Relaxed structures: Cmmm Nb5B6(010) on Fm-3m Cu(111)

7 cells of Nb5B6(010) on 13 of Cu(111), with [10-1] along [1-21]; the film is strained by +3.5% and −4.8% in the plane and +0.6% along its normal. The learned potential PET-MAD placed the film on the substrate, for up to three pairs of terminations. DFT then relaxed up to 6 Å on each side of the interface, with the rest of the substrate held and the rest of the film rigid, and the same atoms of each slab alone.

The interface (84 B, 78 Cu and 70 Nb atoms), relaxed in r2SCAN+rVV10:
232
Lattice="0 4.3716 0 -16.4056 -2.1858 0 0 0 48" pbc="T T F"
Cu -15.143 -1.462 7.262
Cu -12.619 -1.462 7.262
Cu -13.881 0.724 7.262
Cu -11.357 0.724 7.262
Cu -8.833 0.724 7.262
Cu -6.309 0.724 7.262
Cu -3.785 0.724 7.262
Cu -1.261 0.724 7.262
Cu -10.095 2.909 7.262
Cu -7.571 2.909 7.262
Cu -5.047 2.909 7.262
Cu -2.523 2.909 7.262
Cu 0.001 2.909 7.262
Cu -13.882 -0.734 9.29
Cu -11.358 -0.734 9.29
Cu -8.834 -0.734 9.29
Cu -6.31 -0.734 9.29
Cu -15.144 1.452 9.29
Cu -12.62 1.452 9.29
Cu -10.096 1.452 9.29
Cu -7.572 1.452 9.29
Cu -5.048 1.452 9.29
Cu -2.524 1.452 9.29
Cu 0 1.452 9.29
Cu -3.786 3.638 9.29
Cu -1.262 3.638 9.29
Cu -16.401 -2.184 11.322
Cu -15.139 0.002 11.322
Cu -12.615 0.002 11.322
Cu -10.091 0.002 11.322
Cu -7.567 0.002 11.322
Cu -5.043 0.002 11.322
Cu -2.519 0.002 11.322
Cu -13.877 2.188 11.322
Cu -11.353 2.188 11.322
Cu -8.829 2.188 11.322
Cu -6.305 2.188 11.322
Cu -3.781 2.188 11.322
Cu -1.257 2.188 11.322
Cu -15.147 -1.429 13.343
Cu -3.788 0.757 13.348
Cu -10.097 2.942 13.348
Cu -12.617 -1.468 13.38
Cu -13.87 0.741 13.368
Cu -11.373 0.732 13.375
Cu -6.325 0.723 13.388
Cu -1.269 0.718 13.381
Cu -8.825 0.751 13.361
Cu -7.561 2.909 13.389
Cu -5.06 2.937 13.362
Cu -2.512 2.918 13.376
Cu -0.016 2.927 13.369
Cu -15.146 1.524 15.332
Cu -10.11 1.52 15.338
Cu -3.777 3.705 15.339
Cu -13.855 -0.712 15.385
Cu -11.394 -0.726 15.421
Cu -8.815 -0.684 15.365
Cu -5.073 1.504 15.364
Cu -2.495 1.46 15.425
Cu -0.032 1.477 15.385
Cu -6.343 -0.727 15.497
Cu -12.615 1.445 15.52
Cu -7.55 1.459 15.499
Cu -1.278 3.632 15.522
Cu -15.146 0.083 17.238
Cu -10.112 0.083 17.265
Cu -3.783 2.269 17.273
Cu -5.016 0.079 17.352
Cu -8.881 2.268 17.364
Cu -16.365 -2.108 17.456
Cu -13.934 2.265 17.468
Cu -2.578 0.074 17.606
Cu -11.318 2.259 17.588
Cu -7.663 0.07 17.793
Cu -6.234 2.251 17.77
Cu -12.669 0.073 17.917
Cu -1.214 2.256 17.908
Nb -15.125 0.084 19.719
Nb -10.449 0.087 19.735
Nb -3.396 2.267 19.74
Nb -5.773 0.085 19.774
Nb -1.076 0.082 19.799
Nb -12.779 2.267 19.8
Nb -8.076 2.266 19.779
B -12.782 0.083 20.59
B -8.094 0.083 20.602
B -3.409 0.083 20.611
B -15.128 2.269 20.612
B -10.44 2.269 20.61
B -5.754 2.269 20.603
B -1.068 2.269 20.59
B -16.293 -1.005 21.537
B -11.605 -1.005 21.541
B -13.964 1.171 21.54
B -9.272 1.175 21.539
B -4.579 1.178 21.538
B -6.925 3.362 21.548
B -2.245 3.357 21.545
Nb -13.957 -1.01 22.334
Nb -9.269 -1.009 22.337
Nb -16.299 1.177 22.335
Nb -11.61 1.177 22.334
Nb -6.925 1.176 22.337
Nb -2.24 1.175 22.335
Nb -4.581 3.362 22.338
Nb -16.299 -1.01 24.189
Nb -11.612 -1.01 24.188
Nb -13.956 1.178 24.189
Nb -9.269 1.178 24.19
Nb -4.581 1.177 24.19
Nb -6.925 3.363 24.189
Nb -2.238 3.364 24.189
B -13.956 -1.009 24.935
B -9.269 -1.009 24.935
B -16.3 1.177 24.935
B -11.613 1.177 24.935
B -6.925 1.177 24.935
B -2.238 1.177 24.935
B -4.582 3.363 24.935
B -15.129 0.085 25.896
B -10.441 0.085 25.896
B -5.754 0.085 25.896
B -1.067 0.085 25.896
B -12.785 2.271 25.896
B -8.098 2.271 25.896
B -3.41 2.271 25.896
Nb -12.783 0.085 26.801
Nb -8.096 0.085 26.801
Nb -3.409 0.085 26.801
Nb -15.127 2.271 26.801
Nb -10.44 2.271 26.801
Nb -5.753 2.271 26.801
Nb -1.065 2.271 26.801
B -15.129 0.085 27.707
B -10.442 0.085 27.707
B -5.755 0.085 27.707
B -1.067 0.085 27.707
B -12.786 2.271 27.707
B -8.098 2.271 27.707
B -3.411 2.271 27.707
B -13.957 -1.008 28.668
B -9.27 -1.008 28.668
B -16.301 1.177 28.668
B -11.613 1.177 28.668
B -6.926 1.177 28.668
B -2.239 1.177 28.668
B -4.582 3.363 28.668
Nb -16.301 -1.01 29.425
Nb -11.614 -1.01 29.425
Nb -13.958 1.176 29.425
Nb -9.27 1.176 29.425
Nb -4.583 1.176 29.425
Nb -6.927 3.362 29.425
Nb -2.239 3.362 29.425
Nb -13.958 -1.009 31.244
Nb -9.271 -1.009 31.244
Nb -16.302 1.177 31.244
Nb -11.614 1.177 31.244
Nb -6.927 1.177 31.244
Nb -2.24 1.177 31.244
Nb -4.583 3.363 31.244
B -16.3 -1.009 32.011
B -11.613 -1.009 32.011
B -13.957 1.177 32.011
B -9.269 1.177 32.011
B -4.582 1.177 32.011
B -6.926 3.363 32.011
B -2.239 3.363 32.011
B -12.785 0.085 33.043
B -8.098 0.085 33.043
B -3.411 0.085 33.043
B -15.129 2.27 33.043
B -10.442 2.27 33.043
B -5.754 2.27 33.043
B -1.067 2.27 33.043
Nb -15.129 0.083 33.809
Nb -10.442 0.083 33.809
Nb -5.755 0.083 33.809
Nb -1.067 0.083 33.809
Nb -12.786 2.269 33.809
Nb -8.098 2.269 33.809
Nb -3.411 2.269 33.809
Nb -12.786 0.084 35.629
Nb -8.099 0.084 35.629
Nb -3.412 0.084 35.629
Nb -15.13 2.27 35.629
Nb -10.443 2.27 35.629
Nb -5.755 2.27 35.629
Nb -1.068 2.27 35.629
B -15.13 0.085 36.383
B -10.442 0.085 36.383
B -5.755 0.085 36.383
B -1.068 0.085 36.383
B -12.786 2.271 36.383
B -8.099 2.271 36.383
B -3.411 2.271 36.383
B -13.961 -1.007 37.336
B -9.274 -1.007 37.336
B -16.305 1.179 37.336
B -11.617 1.179 37.336
B -6.93 1.179 37.336
B -2.243 1.179 37.336
B -4.586 3.365 37.336
Nb -16.303 -1.006 38.239
Nb -11.616 -1.006 38.239
Nb -13.959 1.179 38.239
Nb -9.272 1.179 38.239
Nb -4.585 1.179 38.239
Nb -6.928 3.365 38.239
Nb -2.241 3.365 38.239
B -13.961 -1.007 39.141
B -9.273 -1.007 39.141
B -16.304 1.178 39.141
B -11.617 1.178 39.141
B -6.93 1.178 39.141
B -2.243 1.178 39.141
B -4.586 3.364 39.141
B -15.134 0.085 40.089
B -10.447 0.085 40.089
B -5.759 0.085 40.089
B -1.072 0.085 40.089
B -12.79 2.271 40.089
B -8.103 2.271 40.089
B -3.416 2.271 40.089
Nb -12.788 0.086 40.802
Nb -8.101 0.086 40.802
Nb -3.414 0.086 40.802
Nb -15.132 2.272 40.802
Nb -10.445 2.272 40.802
Nb -5.757 2.272 40.802
Nb -1.07 2.272 40.802

The strained slab of Cmmm Nb5B6(010) alone (84 B and 70 Nb atoms), relaxed in r2SCAN+rVV10:
154
Lattice="0 4.3716 0 -16.4056 -2.1858 0 0 0 34.56" pbc="T T F"
Nb -15.129 0.101 6.763
Nb -10.441 0.102 6.763
Nb -5.754 0.102 6.763
Nb -1.066 0.102 6.763
Nb -12.784 2.287 6.763
Nb -8.097 2.287 6.763
Nb -3.41 2.287 6.763
B -12.785 0.101 7.527
B -8.097 0.101 7.527
B -3.41 0.101 7.527
B -15.128 2.287 7.527
B -10.441 2.287 7.527
B -5.754 2.287 7.527
B -1.066 2.287 7.527
B -16.3 -0.992 8.475
B -11.613 -0.991 8.474
B -13.957 1.194 8.474
B -9.269 1.194 8.474
B -4.582 1.194 8.474
B -6.925 3.38 8.474
B -2.238 3.38 8.474
Nb -13.956 -0.991 9.281
Nb -9.269 -0.992 9.281
Nb -16.3 1.194 9.281
Nb -11.613 1.194 9.281
Nb -6.926 1.194 9.281
Nb -2.238 1.194 9.281
Nb -4.582 3.38 9.281
Nb -16.3 -0.991 11.143
Nb -11.613 -0.991 11.143
Nb -13.957 1.194 11.143
Nb -9.269 1.194 11.143
Nb -4.582 1.194 11.143
Nb -6.926 3.38 11.143
Nb -2.238 3.38 11.143
B -13.957 -0.992 11.886
B -9.269 -0.992 11.886
B -16.3 1.194 11.886
B -11.613 1.194 11.886
B -6.926 1.194 11.886
B -2.238 1.194 11.886
B -4.582 3.38 11.886
B -15.129 0.102 12.846
B -10.442 0.102 12.846
B -5.754 0.102 12.846
B -1.067 0.102 12.846
B -12.785 2.288 12.846
B -8.098 2.288 12.846
B -3.411 2.288 12.846
Nb -12.784 0.102 13.751
Nb -8.097 0.102 13.751
Nb -3.409 0.102 13.751
Nb -15.127 2.288 13.751
Nb -10.44 2.288 13.751
Nb -5.753 2.288 13.751
Nb -1.066 2.288 13.751
B -15.129 0.102 14.658
B -10.442 0.102 14.658
B -5.755 0.102 14.658
B -1.068 0.102 14.658
B -12.786 2.288 14.658
B -8.099 2.288 14.658
B -3.411 2.288 14.658
B -13.957 -0.991 15.619
B -9.27 -0.991 15.619
B -16.301 1.195 15.619
B -11.614 1.195 15.619
B -6.927 1.195 15.619
B -2.239 1.195 15.619
B -4.583 3.38 15.619
Nb -16.302 -0.992 16.375
Nb -11.614 -0.992 16.375
Nb -13.958 1.193 16.375
Nb -9.271 1.193 16.375
Nb -4.583 1.194 16.375
Nb -6.927 3.379 16.375
Nb -2.24 3.379 16.375
Nb -13.959 -0.992 18.194
Nb -9.271 -0.992 18.194
Nb -16.302 1.194 18.194
Nb -11.615 1.194 18.194
Nb -6.928 1.194 18.194
Nb -2.24 1.194 18.194
Nb -4.584 3.38 18.194
B -16.301 -0.991 18.961
B -11.613 -0.991 18.961
B -13.957 1.194 18.961
B -9.27 1.194 18.961
B -4.582 1.194 18.961
B -6.926 3.38 18.961
B -2.239 3.38 18.961
B -12.786 0.102 19.993
B -8.098 0.102 19.993
B -3.411 0.102 19.993
B -15.129 2.288 19.993
B -10.442 2.288 19.993
B -5.755 2.288 19.993
B -1.067 2.288 19.993
Nb -15.129 0.1 20.759
Nb -10.442 0.1 20.759
Nb -5.755 0.1 20.759
Nb -1.068 0.1 20.759
Nb -12.786 2.286 20.759
Nb -8.099 2.286 20.759
Nb -3.411 2.286 20.759
Nb -12.787 0.101 22.579
Nb -8.099 0.101 22.579
Nb -3.412 0.101 22.579
Nb -15.13 2.287 22.579
Nb -10.443 2.287 22.579
Nb -5.756 2.287 22.579
Nb -1.068 2.287 22.579
B -15.13 0.103 23.334
B -10.443 0.103 23.334
B -5.755 0.103 23.334
B -1.068 0.103 23.334
B -12.786 2.288 23.334
B -8.099 2.288 23.334
B -3.412 2.288 23.334
B -13.961 -0.99 24.286
B -9.274 -0.99 24.286
B -16.305 1.196 24.286
B -11.618 1.196 24.286
B -6.93 1.196 24.286
B -2.243 1.196 24.286
B -4.587 3.382 24.286
Nb -16.303 -0.989 25.189
Nb -11.616 -0.989 25.189
Nb -13.96 1.197 25.189
Nb -9.272 1.197 25.189
Nb -4.585 1.197 25.189
Nb -6.929 3.382 25.189
Nb -2.241 3.382 25.189
B -13.961 -0.99 26.091
B -9.274 -0.99 26.091
B -16.305 1.196 26.091
B -11.617 1.196 26.091
B -6.93 1.196 26.091
B -2.243 1.196 26.091
B -4.587 3.381 26.091
B -15.134 0.102 27.039
B -10.447 0.102 27.039
B -5.76 0.102 27.039
B -1.072 0.102 27.039
B -12.791 2.288 27.039
B -8.103 2.288 27.039
B -3.416 2.288 27.039
Nb -12.789 0.103 27.752
Nb -8.101 0.103 27.752
Nb -3.414 0.103 27.752
Nb -15.132 2.289 27.752
Nb -10.445 2.289 27.752
Nb -5.758 2.289 27.752
Nb -1.071 2.289 27.752

The interface (84 B, 78 Cu and 70 Nb atoms), relaxed in r2SCAN+rVV10:
232
Lattice="0 4.3716 0 -16.4056 -2.1858 0 0 0 48" pbc="T T F"
Cu -15.143 -1.462 7.27
Cu -12.619 -1.462 7.27
Cu -13.881 0.724 7.27
Cu -11.357 0.724 7.27
Cu -8.833 0.724 7.27
Cu -6.309 0.724 7.27
Cu -3.785 0.724 7.27
Cu -1.261 0.724 7.27
Cu -10.095 2.909 7.27
Cu -7.571 2.909 7.27
Cu -5.047 2.909 7.27
Cu -2.523 2.909 7.27
Cu 0.001 2.909 7.27
Cu -13.882 -0.734 9.298
Cu -11.358 -0.734 9.298
Cu -8.834 -0.734 9.298
Cu -6.31 -0.734 9.298
Cu -15.144 1.452 9.298
Cu -12.62 1.452 9.298
Cu -10.096 1.452 9.298
Cu -7.572 1.452 9.298
Cu -5.048 1.452 9.298
Cu -2.524 1.452 9.298
Cu 0 1.452 9.298
Cu -3.786 3.638 9.298
Cu -1.262 3.638 9.298
Cu -16.401 -2.184 11.331
Cu -15.139 0.002 11.331
Cu -12.615 0.002 11.331
Cu -10.091 0.002 11.331
Cu -7.567 0.002 11.331
Cu -5.043 0.002 11.331
Cu -2.519 0.002 11.331
Cu -13.877 2.188 11.331
Cu -11.353 2.188 11.331
Cu -8.829 2.188 11.331
Cu -6.305 2.188 11.331
Cu -3.781 2.188 11.331
Cu -1.257 2.188 11.331
Cu -12.606 -1.469 13.397
Cu -15.144 -1.437 13.357
Cu -13.871 0.745 13.37
Cu -11.37 0.716 13.394
Cu -8.834 0.75 13.357
Cu -6.314 0.711 13.387
Cu -3.786 0.75 13.352
Cu -1.257 0.711 13.389
Cu -10.105 2.929 13.368
Cu -7.557 2.912 13.385
Cu -5.06 2.92 13.375
Cu -2.51 2.921 13.377
Cu -0.013 2.911 13.383
Cu -8.823 -0.679 15.349
Cu -15.155 1.507 15.348
Cu -3.786 3.697 15.342
Cu -13.86 -0.696 15.374
Cu -7.537 1.449 15.433
Cu -10.117 1.491 15.371
Cu -5.076 1.465 15.392
Cu -2.494 1.464 15.395
Cu -0.032 1.45 15.433
Cu -6.317 -0.752 15.525
Cu -11.382 -0.739 15.505
Cu -12.592 1.446 15.503
Cu -1.251 3.62 15.525
Cu -15.152 0.069 17.281
Cu -8.829 2.251 17.279
Cu -3.789 2.254 17.25
Cu -10.058 0.068 17.368
Cu -13.923 2.246 17.364
Cu -5.007 0.064 17.468
Cu -2.571 0.057 17.464
Cu -16.367 -2.13 17.597
Cu -7.616 0.05 17.589
Cu -12.697 0.044 17.767
Cu -11.286 2.233 17.776
Cu -6.27 2.234 17.906
Cu -1.312 2.233 17.904
Nb -15.523 0.041 19.748
Nb -8.477 2.236 19.747
Nb -3.797 2.231 19.73
Nb -10.847 0.042 19.785
Nb -6.149 0.045 19.804
Nb -1.446 0.047 19.804
Nb -13.154 2.236 19.784
B -13.169 0.048 20.584
B -8.486 0.048 20.593
B -3.798 0.045 20.594
B -15.515 2.229 20.593
B -10.831 2.23 20.583
B -6.144 2.232 20.568
B -1.45 2.232 20.569
B -12.001 -1.047 21.482
B -14.344 1.138 21.466
B -9.657 1.14 21.465
B -4.967 1.141 21.467
B -0.278 1.14 21.475
B -7.317 3.322 21.475
B -2.628 3.322 21.468
Nb -14.345 -1.047 22.407
Nb -9.655 -1.047 22.407
Nb -12 1.139 22.409
Nb -7.316 1.14 22.405
Nb -2.628 1.139 22.404
Nb -4.966 3.324 22.404
Nb -0.279 3.324 22.406
B -12 -1.047 23.314
B -14.345 1.139 23.312
B -9.656 1.139 23.312
B -4.968 1.139 23.31
B -0.281 1.139 23.312
B -7.314 3.324 23.312
B -2.627 3.324 23.311
B -13.174 0.046 24.267
B -8.486 0.046 24.265
B -3.797 0.046 24.263
B -15.514 2.232 24.265
B -10.827 2.232 24.267
B -6.14 2.232 24.265
B -1.455 2.231 24.266
Nb -15.516 0.046 25.029
Nb -10.828 0.046 25.029
Nb -6.141 0.046 25.029
Nb -1.454 0.046 25.029
Nb -13.172 2.232 25.029
Nb -8.485 2.232 25.029
Nb -3.797 2.232 25.029
Nb -13.172 0.046 26.849
Nb -8.485 0.046 26.849
Nb -3.798 0.046 26.849
Nb -15.516 2.232 26.849
Nb -10.829 2.232 26.849
Nb -6.141 2.232 26.849
Nb -1.454 2.232 26.849
B -15.515 0.046 27.616
B -10.828 0.046 27.616
B -6.14 0.046 27.616
B -1.453 0.046 27.616
B -13.171 2.232 27.616
B -8.484 2.232 27.616
B -3.796 2.232 27.616
B -14.343 -1.046 28.648
B -9.656 -1.046 28.648
B -12 1.14 28.648
B -7.312 1.14 28.648
B -2.625 1.14 28.648
B -4.969 3.325 28.648
B -0.281 3.326 28.648
Nb -12 -1.047 29.414
Nb -14.343 1.138 29.414
Nb -9.656 1.138 29.414
Nb -4.969 1.138 29.414
Nb -0.282 1.138 29.414
Nb -7.312 3.324 29.414
Nb -2.625 3.324 29.414
Nb -14.344 -1.047 31.233
Nb -9.657 -1.047 31.233
Nb -12.001 1.139 31.233
Nb -7.313 1.139 31.233
Nb -2.626 1.139 31.233
Nb -4.97 3.325 31.233
Nb -0.282 3.325 31.233
B -11.999 -1.046 31.991
B -14.342 1.139 31.991
B -9.655 1.139 31.991
B -4.968 1.139 31.991
B -0.28 1.139 31.991
B -7.311 3.325 31.991
B -2.624 3.325 31.991
B -13.171 0.047 32.951
B -8.484 0.047 32.951
B -3.796 0.047 32.951
B -15.515 2.233 32.951
B -10.827 2.233 32.951
B -6.14 2.233 32.951
B -1.453 2.233 32.951
Nb -15.513 0.047 33.856
Nb -10.826 0.047 33.856
Nb -6.139 0.047 33.856
Nb -1.451 0.047 33.856
Nb -13.17 2.233 33.856
Nb -8.482 2.233 33.856
Nb -3.795 2.233 33.856
B -13.172 0.047 34.763
B -8.484 0.047 34.763
B -3.797 0.047 34.763
B -15.515 2.233 34.763
B -10.828 2.233 34.763
B -6.141 2.233 34.763
B -1.453 2.233 34.763
B -12 -1.046 35.724
B -14.343 1.14 35.724
B -9.656 1.14 35.724
B -4.969 1.14 35.724
B -0.281 1.14 35.724
B -7.312 3.326 35.724
B -2.625 3.326 35.724
Nb -14.344 -1.046 36.472
Nb -9.656 -1.046 36.472
Nb -12 1.14 36.472
Nb -7.313 1.14 36.472
Nb -2.626 1.14 36.472
Nb -4.969 3.325 36.472
Nb -0.282 3.325 36.472
Nb -11.999 -1.046 38.293
Nb -14.342 1.139 38.293
Nb -9.655 1.139 38.293
Nb -4.968 1.139 38.293
Nb -0.28 1.139 38.293
Nb -7.311 3.325 38.293
Nb -2.624 3.325 38.293
B -14.343 -1.047 39.058
B -9.655 -1.047 39.058
B -11.999 1.139 39.058
B -7.312 1.139 39.058
B -2.624 1.139 39.058
B -4.968 3.325 39.058
B -0.281 3.325 39.058
B -15.517 0.045 40.046
B -10.829 0.045 40.046
B -6.142 0.045 40.046
B -1.455 0.045 40.046
B -13.173 2.231 40.046
B -8.486 2.231 40.046
B -3.798 2.231 40.046
Nb -13.171 0.048 40.8
Nb -8.484 0.048 40.8
Nb -3.796 0.048 40.8
Nb -15.514 2.233 40.8
Nb -10.827 2.233 40.8
Nb -6.14 2.233 40.8
Nb -1.453 2.233 40.8

The strained slab of Cmmm Nb5B6(010) alone (84 B and 70 Nb atoms), relaxed in r2SCAN+rVV10:
154
Lattice="0 4.3716 0 -16.4056 -2.1858 0 0 0 34.56" pbc="T T F"
Nb -15.514 0.048 6.787
Nb -10.827 0.048 6.787
Nb -6.14 0.048 6.787
Nb -1.452 0.048 6.787
Nb -13.17 2.234 6.787
Nb -8.483 2.234 6.787
Nb -3.796 2.234 6.787
B -13.171 0.048 7.496
B -8.483 0.048 7.496
B -3.796 0.048 7.496
B -15.514 2.234 7.496
B -10.827 2.234 7.496
B -6.14 2.234 7.496
B -1.452 2.234 7.496
B -11.999 -1.045 8.416
B -14.342 1.141 8.416
B -9.655 1.141 8.416
B -4.968 1.141 8.416
B -0.281 1.141 8.416
B -7.312 3.327 8.416
B -2.624 3.327 8.416
Nb -14.343 -1.045 9.359
Nb -9.656 -1.045 9.359
Nb -11.999 1.141 9.359
Nb -7.312 1.141 9.359
Nb -2.625 1.141 9.359
Nb -4.968 3.327 9.359
Nb -0.281 3.327 9.359
B -11.999 -1.045 10.26
B -14.343 1.141 10.26
B -9.655 1.141 10.259
B -4.968 1.141 10.26
B -0.281 1.141 10.26
B -7.312 3.327 10.26
B -2.624 3.327 10.259
B -13.171 0.048 11.214
B -8.483 0.048 11.214
B -3.796 0.048 11.214
B -15.514 2.234 11.214
B -10.827 2.234 11.214
B -6.14 2.234 11.214
B -1.452 2.234 11.214
Nb -15.514 0.048 11.982
Nb -10.827 0.048 11.982
Nb -6.14 0.048 11.982
Nb -1.452 0.048 11.982
Nb -13.171 2.234 11.982
Nb -8.483 2.234 11.982
Nb -3.796 2.234 11.982
Nb -13.171 0.049 13.801
Nb -8.484 0.049 13.801
Nb -3.797 0.049 13.801
Nb -15.515 2.234 13.801
Nb -10.828 2.234 13.801
Nb -6.14 2.234 13.801
Nb -1.453 2.234 13.801
B -15.513 0.049 14.568
B -10.826 0.049 14.568
B -6.139 0.049 14.568
B -1.452 0.049 14.568
B -13.17 2.234 14.568
B -8.482 2.234 14.568
B -3.795 2.234 14.568
B -14.342 -1.044 15.6
B -9.655 -1.044 15.6
B -11.998 1.142 15.6
B -7.311 1.142 15.6
B -2.624 1.142 15.6
B -4.967 3.328 15.6
B -0.28 3.328 15.6
Nb -11.998 -1.045 16.366
Nb -14.342 1.141 16.366
Nb -9.655 1.141 16.366
Nb -4.968 1.141 16.366
Nb -0.28 1.141 16.366
Nb -7.311 3.326 16.366
Nb -2.624 3.326 16.366
Nb -14.343 -1.044 18.185
Nb -9.656 -1.044 18.185
Nb -11.999 1.141 18.185
Nb -7.312 1.141 18.185
Nb -2.625 1.141 18.185
Nb -4.968 3.327 18.185
Nb -0.281 3.327 18.185
B -11.997 -1.044 18.943
B -14.341 1.142 18.943
B -9.654 1.141 18.943
B -4.966 1.141 18.943
B -0.279 1.141 18.943
B -7.31 3.327 18.943
B -2.623 3.327 18.943
B -13.17 0.049 19.904
B -8.482 0.049 19.904
B -3.795 0.049 19.904
B -15.513 2.235 19.904
B -10.826 2.235 19.904
B -6.139 2.235 19.904
B -1.452 2.235 19.904
Nb -15.512 0.049 20.809
Nb -10.825 0.049 20.809
Nb -6.137 0.049 20.809
Nb -1.45 0.049 20.809
Nb -13.168 2.235 20.809
Nb -8.481 2.235 20.809
Nb -3.794 2.235 20.809
B -13.17 0.049 21.715
B -8.483 0.049 21.715
B -3.796 0.049 21.715
B -15.514 2.235 21.715
B -10.827 2.235 21.715
B -6.139 2.235 21.715
B -1.452 2.235 21.715
B -11.998 -1.044 22.676
B -14.342 1.142 22.676
B -9.655 1.142 22.676
B -4.967 1.142 22.676
B -0.28 1.142 22.676
B -7.311 3.328 22.676
B -2.624 3.328 22.676
Nb -14.342 -1.044 23.424
Nb -9.655 -1.044 23.424
Nb -11.999 1.142 23.424
Nb -7.311 1.142 23.424
Nb -2.624 1.142 23.424
Nb -4.968 3.328 23.424
Nb -0.281 3.328 23.424
Nb -11.997 -1.044 25.245
Nb -14.341 1.142 25.245
Nb -9.654 1.142 25.245
Nb -4.966 1.142 25.245
Nb -0.279 1.142 25.245
Nb -7.31 3.327 25.245
Nb -2.623 3.327 25.245
B -14.341 -1.044 26.01
B -9.654 -1.044 26.01
B -11.998 1.141 26.01
B -7.31 1.141 26.01
B -2.623 1.141 26.01
B -4.967 3.327 26.01
B -0.279 3.327 26.01
B -15.515 0.048 26.998
B -10.828 0.048 26.998
B -6.141 0.048 26.998
B -1.453 0.048 26.998
B -13.172 2.233 26.998
B -8.484 2.233 26.998
B -3.797 2.233 26.998
Nb -13.17 0.05 27.752
Nb -8.482 0.05 27.752
Nb -3.795 0.05 27.752
Nb -15.513 2.236 27.752
Nb -10.826 2.235 27.752
Nb -6.139 2.236 27.752
Nb -1.451 2.236 27.752
